Relaxed surfaces of TiSn5O12 (P-421m)

Miller indices refer to the conventional cell with roughly a = 4.7 Å, c = 37.8 Å. A slab's termination, or an adsorbate's site, needn't be the most stable one. Unless it was free, the lattice is the bulk crystal's, which may come from another functional.

A (001) slab (48 O, 20 Sn and 4 Ti atoms), relaxed in r2SCAN:
72
Lattice="4.7329 0 0 0 4.7329 0 0 0 51.2273" pbc="T T F"
O 3.389 1.022 7.365
O 1.344 3.711 7.365
Ti 0 2.366 7.62
Ti 2.366 0 8.542
O 0.95 1.417 8.801
O 3.783 3.316 8.801
O 3.281 0.915 10.279
O 1.451 3.818 10.279
Sn 0 2.366 10.464
Sn 2.366 0 11.89
O 0.925 1.441 12
O 3.808 3.292 12
O 3.283 0.917 13.543
O 1.45 3.816 13.543
Sn 0 2.366 13.604
Sn 2.366 0 15.151
O 0.92 1.446 15.188
O 3.813 3.287 15.188
O 3.284 0.918 16.772
Sn 0 2.366 16.793
O 1.449 3.815 16.772
Sn 2.366 0 18.379
O 0.919 1.447 18.391
O 3.814 3.285 18.391
O 3.285 0.918 19.99
Sn 0 2.366 19.997
O 1.448 3.815 19.99
Sn 2.366 0 21.596
O 0.919 1.448 21.6
O 3.814 3.285 21.6
O 3.285 0.918 23.203
Sn 0 2.366 23.206
O 1.448 3.814 23.203
Sn 2.366 0 24.809
O 0.919 1.448 24.811
O 3.814 3.285 24.811
O 3.285 0.919 26.416
Sn 0 2.366 26.418
O 1.448 3.814 26.416
Sn 2.366 0 28.021
O 0.918 1.448 28.024
O 3.814 3.285 28.024
O 3.285 0.919 29.627
Sn 0 2.366 29.632
O 1.448 3.814 29.627
Sn 2.366 0 31.231
O 0.918 1.448 31.238
O 3.815 3.285 31.238
O 3.285 0.919 32.836
Sn 0 2.366 32.849
O 1.447 3.814 32.836
Sn 2.366 0 34.435
O 0.918 1.449 34.456
O 3.815 3.284 34.456
O 3.287 0.92 36.04
O 1.446 3.813 36.04
Sn 0 2.366 36.076
Sn 2.366 0 37.623
O 0.917 1.45 37.685
O 3.816 3.283 37.685
O 3.292 0.925 39.228
O 1.441 3.808 39.228
Sn 0 2.366 39.337
Sn 2.366 0 40.764
O 0.915 1.451 40.948
O 3.818 3.281 40.948
O 3.316 0.95 42.427
O 1.417 3.783 42.427
Ti 0 2.366 42.685
Ti 2.366 0 43.608
O 1.022 1.344 43.863
O 3.711 3.389 43.863
